Relaxed surfaces of GaOF (Pmmn)

Miller indices refer to the conventional cell with roughly a = 3.8 Å, b = 3.0 Å, c = 5.8 Å. A slab's termination, or an adsorbate's site, needn't be the most stable one. Unless it was free, the lattice is the bulk crystal's, which may come from another functional.

A (001) slab (6 F, 6 Ga and 6 O atoms), relaxed in r2SCAN+rVV10:
18
Lattice="3.0197 0 0 0 3.8141 0 0 0 29.8162" pbc="T T F"
F 0 0 7.212
Ga 1.51 0 8.417
O 1.51 1.907 8.8
O 0 0 9.785
Ga 0 1.907 10.168
F 1.51 1.907 11.374
F 0 0 12.825
Ga 1.51 0 14.031
O 1.51 1.907 14.419
O 0 0 15.397
Ga 0 1.907 15.785
F 1.51 1.907 16.991
F 0 0 18.442
Ga 1.51 0 19.648
O 1.51 1.907 20.031
O 0 0 21.017
Ga 0 1.907 21.399
F 1.51 1.907 22.604

A (001) slab (8 F, 8 Ga and 8 O atoms), relaxed in r2SCAN+rVV10 with the first 10 atoms held:
24
Lattice="3.0197 0 0 0 3.8141 0 0 0 35.6166" pbc="T T F"
Ga 1.51 0 14.006
O 1.51 1.907 14.416
O 0 0 15.4
Ga 0 1.907 15.811
F 1.51 1.907 17.046
F 0 0 18.571
Ga 1.51 0 19.806
O 1.51 1.907 20.217
O 0 0 21.2
Ga 0 1.907 21.611
F 0 0 7.209
Ga 1.51 0 8.415
O 1.51 1.907 8.797
O 0 0 9.782
Ga 0 1.907 10.166
F 1.51 1.907 11.371
F 0 0 12.804
F 1.51 1.907 22.813
F 0 0 24.245
Ga 1.51 0 25.451
O 1.51 1.907 25.834
O 0 0 26.82
Ga 0 1.907 27.202
F 1.51 1.907 28.407
